Relaxed structures from a DFT study of Bi on P's site in GaAl3P4 (P-43m)

They can include metastable forms and reference structures, such as a clean host or a free molecule. Learned potentials proposed many of the starting structures, and made any amorphous part.

A periodic cell (18 Al, 1 Bi, 6 Ga and 23 P atoms), relaxed in HSE06:
48
Lattice="-5.4726 -5.4726 5.4726 -5.4726 5.4726 5.4726 -5.4726 0 -10.9453" pbc="T T T"
P -6.88 1.372 -6.822
Al -8.077 -2.586 -5.615
Ga -10.94 0.005 -5.474
Ga -5.443 0.034 -5.486
Al -8.226 2.733 -5.458
Bi -9.557 -4.088 -4.091
P -6.796 -1.322 -4.107
P -9.575 1.369 -4.108
Al -2.749 -0.014 -2.767
Al -10.928 2.732 -2.761
Al -5.474 -2.736 -2.735
Al -8.213 0.005 -2.747
Al -5.442 2.706 -2.738
Al -11.078 -2.587 -2.608
P -4.103 -1.376 -1.38
P -12.274 1.37 -1.397
P -6.843 1.362 -1.378
P -9.573 -1.319 -1.326
P -9.575 4.05 -1.328
Al -8.203 -2.729 -0.001
Ga -10.936 0.035 0.042
Ga -5.472 -0.01 -0.02
Al -8.207 2.7 0.025
P -4.104 1.37 1.324
P -9.552 -4.102 1.353
P -12.27 -1.416 1.37
P -6.844 -1.36 1.364
P -9.567 1.369 1.411
P -6.84 4.084 1.368
Al -5.481 -2.727 2.727
Al -8.204 -0.01 2.75
Al -2.739 0.032 2.688
Al -5.47 2.7 2.707
Al -13.545 -0.142 2.874
P -4.107 -1.317 4.046
P -6.882 -4.103 4.052
P -9.574 -1.375 4.103
P -12.274 1.367 4.147
P -6.842 1.366 4.103
P -4.102 4.054 4.054
Ga -5.594 5.347 5.339
Al -8.207 -2.735 5.46
Ga -10.925 -0.012 5.501
Al -8.237 2.709 5.467
P -6.89 -1.32 6.835
P -6.883 4.059 6.833
P -9.592 1.375 6.856
Al -8.233 0.032 8.217

A periodic cell (18 Al, 1 Bi, 6 Ga and 23 P atoms, charge +1, net moment 1 μB), relaxed in HSE06:
48
Lattice="-5.4726 -5.4726 5.4726 -5.4726 5.4726 5.4726 -5.4726 0 -10.9453" pbc="T T T"
P -6.891 1.356 -6.802
Al -8.043 -2.566 -5.673
Ga -5.424 0.034 -5.471
Al -8.222 2.721 -5.434
Bi -9.505 -4.053 -4.054
P -6.796 -1.334 -4.114
P -9.57 1.354 -4.105
Al -2.744 -0.021 -2.756
Al -10.899 2.721 -2.753
Al -8.199 0.002 -2.75
Al -5.436 2.698 -2.73
Al -11.164 -2.582 -2.6
P -15.015 -1.377 -1.382
P -9.565 -1.357 -1.367
P -4.099 -1.375 -1.372
P -12.254 1.359 -1.411
P -6.841 1.361 -1.375
P -9.573 4.043 -1.314
Al -8.198 -2.735 -0.004
Ga -10.916 0.021 0.029
Ga -5.477 -0.007 -0.016
Al -8.194 2.697 0.033
P -4.12 1.384 1.338
P -9.536 -4.097 1.364
P -12.244 -1.432 1.352
P -6.848 -1.357 1.36
P -1.411 -1.404 1.408
P -9.559 1.361 1.403
P -6.833 4.092 1.378
Al -5.478 -2.714 2.713
Al -2.765 0.053 2.704
Al -10.933 2.736 2.73
Al -5.477 2.722 2.729
Al -8.203 -0.011 2.751
Al -13.508 -0.213 2.891
P -4.121 -1.313 4.044
P -6.877 -4.067 4.072
P -9.578 -1.371 4.101
P -12.282 1.372 4.124
P -6.843 1.374 4.105
Ga -5.707 5.273 5.28
Al -8.236 -2.719 5.475
Ga -10.932 -0.014 5.49
Ga -5.471 0.016 5.469
Al -8.231 2.714 5.467
P -6.905 -1.306 6.823
P -9.604 1.382 6.844
Al -8.23 0.06 8.201

A periodic cell (18 Al, 1 Bi, 6 Ga and 23 P atoms, charge +4), relaxed in HSE06:
48
Lattice="-5.4726 -5.4726 5.4726 -5.4726 5.4726 5.4726 -5.4726 0 -10.9453" pbc="T T T"
P -6.975 1.322 -6.757
Al -7.987 -2.492 -5.576
Ga -5.355 0.137 -5.511
Al -8.349 2.691 -5.429
P -6.673 -1.212 -4.169
P -9.644 1.336 -4.086
Bi -9.126 -3.627 -3.301
Al -2.751 -0.001 -2.759
Al -8.134 0.068 -2.837
Al -10.96 2.707 -2.758
Al -5.422 2.67 -2.77
Al -11.498 -2.397 -2.361
P -6.969 -3.982 -1.597
P -9.485 -1.427 -1.53
P -4.094 -1.378 -1.403
P -12.366 1.366 -1.412
P -6.83 1.375 -1.402
P -9.632 4.01 -1.299
Ga -5.465 -0.007 -0.051
Al -8.171 -2.683 0.027
Ga -11.051 0.078 0.019
Al -8.216 2.641 0.012
P -9.484 -4.056 1.336
P -12.292 -1.465 1.286
P -6.81 -1.341 1.347
P -9.559 1.278 1.343
P -4.143 1.357 1.342
P -1.432 -1.398 1.414
P -6.901 4.069 1.357
Al -10.862 2.79 2.608
Al -5.494 -2.728 2.718
Al -8.179 -0.025 2.735
Al -2.819 0.013 2.713
Al -5.5 2.696 2.704
Al -13.257 -0.585 3.173
P -9.576 -1.395 4.048
P -6.88 -4.064 4.082
P -4.134 -1.382 4.099
P -6.856 1.364 4.092
Ga -5.821 5.167 5.178
Ga -5.482 0.013 5.441
Al -8.234 2.716 5.433
Al -8.273 -2.764 5.481
Ga -10.85 -0.187 5.567
P -6.93 -1.313 6.784
P -9.657 1.404 6.782
Al -8.311 0.06 8.154
P -9.58 -1.377 9.541

A periodic cell (18 Al, 1 Bi, 6 Ga and 23 P atoms, charge +3, net moment 1 μB), relaxed in HSE06:
48
Lattice="-5.4726 -5.4726 5.4726 -5.4726 5.4726 5.4726 -5.4726 0 -10.9453" pbc="T T T"
P -6.888 -1.391 -9.519
P -6.942 1.33 -6.773
Al -7.924 -2.521 -5.766
Ga -5.434 0.055 -5.471
Al -8.263 2.711 -5.421
P -6.806 -1.342 -4.091
P -9.589 1.339 -4.106
Bi -9.333 -3.836 -3.823
Al -10.902 2.711 -2.778
Al -8.216 0.016 -2.747
Al -2.755 -0.021 -2.747
Al -5.439 2.684 -2.723
Al -11.28 -2.534 -2.504
P -6.863 -4.05 -1.392
P -15.018 -1.361 -1.371
P -9.566 -1.365 -1.371
P -4.112 -1.36 -1.366
P -12.253 1.329 -1.449
P -6.855 1.363 -1.38
P -9.611 4.062 -1.333
Al -8.226 -2.725 0.027
Ga -10.922 0.035 0.026
Ga -5.5 -0.005 -0.011
Al -8.193 2.697 0.029
P -12.237 -1.451 1.316
P -4.141 1.373 1.348
P -9.55 -4.107 1.373
P -6.865 -1.356 1.366
P -9.564 1.36 1.385
P -6.854 4.107 1.37
Al -5.496 -2.72 2.697
Al -2.8 0.042 2.712
Al -10.901 2.744 2.72
Al -5.5 2.719 2.718
Al -8.205 0.001 2.751
Al -13.37 -0.361 2.991
P -6.872 -4.047 4.097
P -9.587 -1.369 4.083
P -4.146 -1.359 4.076
P -6.845 1.376 4.113
Ga -5.815 5.167 5.172
Al -8.275 -2.724 5.487
Ga -10.937 -0.043 5.479
Ga -5.49 0.012 5.476
Al -8.245 2.718 5.452
P -6.927 -1.318 6.816
P -9.635 1.395 6.816
Al -8.269 0.062 8.166

A periodic cell (18 Al, 1 Bi, 6 Ga and 23 P atoms, charge +2), relaxed in HSE06:
48
Lattice="-5.4726 -5.4726 5.4726 -5.4726 5.4726 5.4726 -5.4726 0 -10.9453" pbc="T T T"
P -6.886 -1.402 -9.516
P -6.901 1.348 -6.797
Al -8.018 -2.525 -5.706
Ga -5.415 0.045 -5.471
Al -8.227 2.702 -5.421
P -6.795 -1.32 -4.106
P -9.586 1.35 -4.102
Bi -9.378 -3.918 -3.898
Al -8.207 0.012 -2.748
Al -2.75 -0.021 -2.749
Al -10.906 2.703 -2.743
Al -5.437 2.685 -2.723
Al -11.222 -2.544 -2.568
P -6.853 -4.086 -1.386
P -15.002 -1.372 -1.367
P -9.568 -1.352 -1.364
P -4.111 -1.366 -1.368
P -12.282 1.35 -1.416
P -6.851 1.363 -1.369
P -9.591 4.02 -1.295
Al -8.211 -2.731 0.004
Ga -10.939 0.027 0.034
Ga -5.492 -0.004 -0.01
Al -8.202 2.682 0.051
P -12.24 -1.453 1.345
P -4.127 1.383 1.34
P -9.536 -4.096 1.369
P -6.863 -1.357 1.361
P -9.574 1.348 1.406
P -6.846 4.1 1.378
Al -5.486 -2.708 2.702
Al -2.781 0.061 2.71
Al -10.93 2.741 2.722
Al -5.489 2.722 2.719
Al -8.208 -0.007 2.755
Al -13.506 -0.302 2.906
P -4.136 -1.314 4.042
P -6.861 -4.048 4.106
P -9.589 -1.369 4.092
P -6.846 1.383 4.107
Ga -5.81 5.149 5.178
Al -8.262 -2.708 5.487
Ga -10.95 -0.026 5.473
Ga -5.481 0.02 5.468
Al -8.249 2.713 5.46
P -6.924 -1.296 6.817
P -9.636 1.386 6.828
Al -8.254 0.072 8.18

A periodic cell (18 Al, 6 Ga and 24 P atoms), relaxed in DD-RSH-CAM:
48
Lattice="-5.4726 -5.4726 5.4726 -5.4726 5.4726 5.4726 -5.4726 0 -10.9453" pbc="T T T"
P -6.847 1.374 -6.846
Al -8.209 -2.736 -5.472
Ga -5.472 -0.001 -5.473
Al -8.209 2.737 -5.472
P -9.571 -4.098 -4.098
P -6.847 -1.374 -4.097
P -9.571 1.374 -4.098
Al -10.946 -2.736 -2.736
Al -5.473 -2.737 -2.736
Al -8.209 0.001 -2.736
Al -2.736 0.001 -2.736
Al -10.946 2.736 -2.736
Al -5.473 2.736 -2.736
P -6.847 -4.098 -1.374
P -9.57 -1.375 -1.375
P -4.097 -1.375 -1.375
P -12.32 1.374 -1.374
P -6.847 1.374 -1.374
P -9.57 4.097 -1.375
Al -8.209 -2.736 0
Ga -10.945 -0.001 -0.001
Ga -5.472 -0.001 -0.001
Al -8.209 2.737 0
P -9.571 -4.098 1.374
P -12.32 -1.374 1.375
P -6.847 -1.374 1.375
P -1.375 -1.374 1.375
P -9.571 1.374 1.374
P -4.098 1.374 1.374
P -6.847 4.098 1.375
Al -5.473 -2.737 2.736
Al -13.682 0.001 2.736
Al -8.209 0.001 2.736
Al -2.736 0.001 2.736
Al -5.473 2.736 2.736
P -6.847 -4.098 4.099
P -9.57 -1.375 4.097
P -4.097 -1.375 4.097
P -6.847 1.374 4.099
P -4.098 4.097 4.097
Al -8.209 -2.736 5.473
Ga -10.945 -0.001 5.472
Ga -5.472 -0.001 5.472
Al -8.209 2.737 5.473
Ga -5.472 5.472 5.472
P -6.847 -1.374 6.848
P -9.571 1.374 6.847
Al -8.209 0.001 8.209

A periodic cell (18 Al, 1 Bi, 6 Ga and 23 P atoms, charge +2, net moment 2 μB), relaxed in DD-RSH-CAM:
48
Lattice="-5.4726 -5.4726 5.4726 -5.4726 5.4726 5.4726 -5.4726 0 -10.9453" pbc="T T T"
P -6.937 1.343 -6.771
Al -7.954 -2.571 -5.704
Ga -5.445 0.051 -5.455
Al -8.261 2.725 -5.424
Bi -9.584 -4.032 -4.072
P -6.811 -1.342 -4.09
P -9.58 1.344 -4.099
Al -2.757 -0.022 -2.753
Al -10.906 2.723 -2.78
Al -8.217 0.005 -2.739
Al -5.45 2.704 -2.725
Al -11.21 -2.569 -2.522
P -9.571 -1.357 -1.354
P -4.103 -1.369 -1.365
P -12.241 1.337 -1.439
P -6.858 1.372 -1.382
P -9.605 4.093 -1.356
P -6.812 -4.061 -1.342
Al -8.215 -2.725 0.017
Ga -10.903 0.038 0.033
Ga -5.494 -0.006 -0.015
Al -8.202 2.716 0.014
P -12.26 -1.416 1.333
P -4.13 1.37 1.347
P -9.548 -4.092 1.378
P -6.854 -1.362 1.371
P -1.424 -1.398 1.415
P -9.555 1.382 1.403
P -6.853 4.096 1.371
Al -5.492 -2.724 2.717
Al -8.202 -0.004 2.749
Al -2.786 0.036 2.718
Al -10.916 2.748 2.734
Al -5.495 2.712 2.714
Al -13.412 -0.235 2.953
P -6.895 -4.061 4.075
P -9.583 -1.369 4.092
P -4.131 -1.362 4.092
P -6.847 1.373 4.106
Ga -5.731 5.24 5.237
Al -8.256 -2.724 5.483
Ga -10.93 -0.024 5.495
Ga -5.49 0.01 5.484
Al -8.234 2.716 5.46
P -6.913 -1.328 6.837
P -9.61 1.399 6.839
Al -8.255 0.054 8.186
P -9.553 -1.392 9.544

A periodic cell (18 Al, 1 Bi, 6 Ga and 23 P atoms), relaxed in DD-RSH-CAM:
48
Lattice="-5.4726 -5.4726 5.4726 -5.4726 5.4726 5.4726 -5.4726 0 -10.9453" pbc="T T T"
P -6.885 1.374 -6.823
Al -8.073 -2.582 -5.62
Ga -10.94 0.005 -5.473
Ga -5.442 0.035 -5.487
Al -8.227 2.732 -5.457
Bi -9.56 -4.09 -4.093
P -6.797 -1.323 -4.105
P -9.572 1.371 -4.104
Al -2.748 -0.014 -2.767
Al -10.927 2.732 -2.762
Al -5.474 -2.736 -2.735
Al -8.212 0.005 -2.746
Al -5.441 2.704 -2.737
Al -11.083 -2.583 -2.604
P -4.1 -1.378 -1.382
P -12.275 1.373 -1.402
P -6.845 1.365 -1.38
P -9.571 -1.32 -1.327
P -9.572 4.045 -1.328
Al -8.203 -2.729 -0.001
Ga -10.936 0.036 0.044
Ga -5.472 -0.01 -0.02
Al -8.206 2.698 0.026
P -4.102 1.374 1.325
P -9.548 -4.1 1.355
P -12.271 -1.42 1.372
P -6.846 -1.362 1.366
P -9.565 1.371 1.415
P -6.842 4.08 1.371
Al -5.482 -2.726 2.727
Al -2.74 0.034 2.686
Al -5.47 2.7 2.707
Al -8.204 -0.01 2.75
Al -13.541 -0.147 2.878
P -6.885 -4.098 4.048
P -4.104 -1.317 4.041
P -9.572 -1.377 4.1
P -12.276 1.37 4.145
P -6.844 1.368 4.101
P -4.098 4.05 4.051
Ga -5.598 5.343 5.334
Al -8.207 -2.734 5.46
Ga -10.925 -0.012 5.502
Al -8.236 2.709 5.467
P -6.894 -1.321 6.837
P -6.886 4.056 6.837
P -9.59 1.378 6.858
Al -8.235 0.034 8.217

A periodic cell (18 Al, 1 Bi, 6 Ga and 23 P atoms, charge +1, net moment 1 μB), relaxed in DD-RSH-CAM:
48
Lattice="-5.4726 -5.4726 5.4726 -5.4726 5.4726 5.4726 -5.4726 0 -10.9453" pbc="T T T"
P -6.897 1.358 -6.802
Al -8.041 -2.563 -5.678
Ga -5.424 0.035 -5.472
Al -8.223 2.722 -5.432
Bi -9.507 -4.053 -4.053
P -6.798 -1.336 -4.112
P -9.568 1.355 -4.102
Al -2.743 -0.02 -2.756
Al -10.898 2.721 -2.755
Al -8.198 0.001 -2.75
Al -5.435 2.696 -2.73
Al -11.169 -2.58 -2.598
P -15.011 -1.38 -1.385
P -9.562 -1.36 -1.369
P -4.096 -1.378 -1.374
P -12.254 1.361 -1.415
P -6.843 1.363 -1.377
P -9.571 4.038 -1.313
Al -8.197 -2.735 -0.004
Ga -10.917 0.021 0.029
Ga -5.477 -0.008 -0.016
Al -8.193 2.694 0.034
P -4.118 1.388 1.339
P -9.533 -4.095 1.367
P -12.244 -1.437 1.354
P -6.851 -1.36 1.362
P -1.413 -1.406 1.412
P -9.556 1.363 1.407
P -6.836 4.088 1.381
Al -5.479 -2.713 2.712
Al -2.764 0.054 2.702
Al -10.933 2.736 2.73
Al -5.477 2.722 2.73
Al -8.203 -0.011 2.752
Al -13.506 -0.218 2.894
P -4.118 -1.313 4.04
P -6.88 -4.063 4.069
P -9.576 -1.373 4.099
P -12.285 1.375 4.121
P -6.845 1.376 4.103
Ga -5.705 5.273 5.28
Al -8.236 -2.718 5.475
Ga -10.932 -0.014 5.49
Ga -5.471 0.015 5.47
Al -8.23 2.715 5.468
P -6.91 -1.307 6.825
P -9.603 1.386 6.846
Al -8.231 0.062 8.201

A periodic cell (18 Al, 1 Bi, 6 Ga and 23 P atoms, charge +4), relaxed in DD-RSH-CAM:
48
Lattice="-5.4726 -5.4726 5.4726 -5.4726 5.4726 5.4726 -5.4726 0 -10.9453" pbc="T T T"
P -6.987 1.321 -6.751
Al -7.988 -2.513 -5.577
Ga -5.356 0.14 -5.505
Al -8.351 2.694 -5.421
P -6.682 -1.219 -4.169
P -9.639 1.33 -4.086
Bi -9.139 -3.659 -3.306
Al -8.135 0.066 -2.833
Al -10.954 2.704 -2.762
Al -5.423 2.667 -2.767
Al -2.748 -0.003 -2.749
Al -11.495 -2.407 -2.36
P -6.958 -3.994 -1.585
P -9.49 -1.422 -1.527
P -4.097 -1.39 -1.407
P -12.367 1.363 -1.429
P -6.834 1.377 -1.4
P -9.634 4.01 -1.301
Ga -5.465 -0.008 -0.052
Al -8.177 -2.689 0.02
Ga -11.042 0.077 0.007
Al -8.219 2.641 0.013
P -9.477 -4.056 1.347
P -12.288 -1.462 1.287
P -6.819 -1.348 1.342
P -9.554 1.278 1.349
P -4.146 1.366 1.342
P -1.431 -1.395 1.427
P -6.907 4.072 1.356
Al -10.869 2.782 2.606
Al -5.494 -2.719 2.717
Al -8.173 -0.024 2.737
Al -2.825 0.017 2.711
Al -5.498 2.712 2.702
Al -13.249 -0.594 3.18
P -9.575 -1.392 4.04
P -6.879 -4.051 4.083
P -4.125 -1.386 4.1
P -6.854 1.376 4.086
Ga -5.811 5.18 5.19
Ga -5.483 0.013 5.436
Al -8.227 2.724 5.434
Al -8.278 -2.757 5.479
Ga -10.862 -0.172 5.553
P -6.926 -1.32 6.786
P -9.657 1.418 6.779
Al -8.314 0.061 8.141
P -9.569 -1.37 9.544

A periodic cell (18 Al, 1 Bi, 6 Ga and 23 P atoms, charge +3, net moment 1 μB), relaxed in DD-RSH-CAM:
48
Lattice="-5.4726 -5.4726 5.4726 -5.4726 5.4726 5.4726 -5.4726 0 -10.9453" pbc="T T T"
P -6.89 -1.393 -9.513
P -6.945 1.331 -6.774
Al -7.927 -2.525 -5.765
Ga -5.432 0.055 -5.468
Al -8.262 2.71 -5.421
P -6.809 -1.345 -4.089
P -9.587 1.343 -4.104
Bi -9.341 -3.847 -3.833
Al -10.902 2.71 -2.778
Al -8.216 0.014 -2.748
Al -2.752 -0.02 -2.745
Al -5.439 2.683 -2.723
Al -11.281 -2.538 -2.507
P -12.254 1.33 -1.454
P -6.867 -4.046 -1.398
P -15.011 -1.362 -1.373
P -9.564 -1.37 -1.376
P -4.108 -1.363 -1.367
P -6.859 1.365 -1.383
P -9.61 4.056 -1.332
Al -8.227 -2.726 0.026
Ga -10.923 0.035 0.025
Ga -5.5 -0.004 -0.011
Al -8.193 2.696 0.031
P -12.238 -1.455 1.317
P -9.545 -4.104 1.377
P -6.868 -1.358 1.367
P -9.562 1.361 1.389
P -4.137 1.377 1.35
P -6.855 4.105 1.374
Al -5.497 -2.718 2.697
Al -2.8 0.042 2.713
Al -10.9 2.745 2.72
Al -5.497 2.721 2.719
Al -8.204 0.002 2.751
Al -13.374 -0.362 2.989
P -6.874 -4.04 4.095
P -9.585 -1.37 4.079
P -4.144 -1.36 4.073
P -6.847 1.38 4.111
Ga -5.809 5.175 5.181
Al -8.276 -2.722 5.485
Ga -10.939 -0.042 5.478
Ga -5.489 0.012 5.476
Al -8.242 2.72 5.455
P -6.93 -1.319 6.817
P -9.634 1.399 6.818
Al -8.269 0.062 8.164

A periodic cell (18 Al, 1 Bi, 6 Ga and 23 P atoms, charge +2), relaxed in DD-RSH-CAM:
48
Lattice="-5.4726 -5.4726 5.4726 -5.4726 5.4726 5.4726 -5.4726 0 -10.9453" pbc="T T T"
P -6.894 -1.41 -9.509
P -6.906 1.352 -6.791
Al -8.017 -2.528 -5.71
Ga -5.416 0.048 -5.46
Al -8.23 2.701 -5.418
P -6.803 -1.323 -4.107
P -9.579 1.343 -4.099
Bi -9.405 -3.94 -3.922
Al -5.466 -2.728 -2.749
Al -8.203 0.009 -2.743
Al -2.743 -0.021 -2.739
Al -10.899 2.704 -2.749
Al -5.436 2.686 -2.718
Al -11.231 -2.544 -2.572
P -6.875 -4.086 -1.404
P -14.996 -1.379 -1.376
P -9.571 -1.358 -1.372
P -4.11 -1.372 -1.37
P -12.274 1.356 -1.425
P -6.849 1.365 -1.369
P -9.596 4.017 -1.29
Al -8.21 -2.727 -0.001
Ga -10.935 0.03 0.03
Ga -5.489 -0.006 -0.007
Al -8.2 2.683 0.049
P -12.233 -1.459 1.341
P -4.124 1.391 1.339
P -9.523 -4.087 1.38
P -6.862 -1.361 1.366
P -9.573 1.358 1.411
P -6.851 4.097 1.382
Al -5.48 -2.705 2.707
Al -2.776 0.067 2.707
Al -5.494 2.719 2.722
Al -8.209 -0.006 2.751
Al -13.511 -0.32 2.9
P -4.127 -1.306 4.037
P -6.848 -4.045 4.113
P -9.582 -1.368 4.09
P -6.855 1.385 4.106
Ga -5.776 5.162 5.217
Al -8.255 -2.705 5.485
Ga -10.963 -0.028 5.462
Ga -5.482 0.02 5.466
Al -8.249 2.712 5.463
P -6.933 -1.287 6.82
P -9.645 1.385 6.822
Al -8.258 0.078 8.181
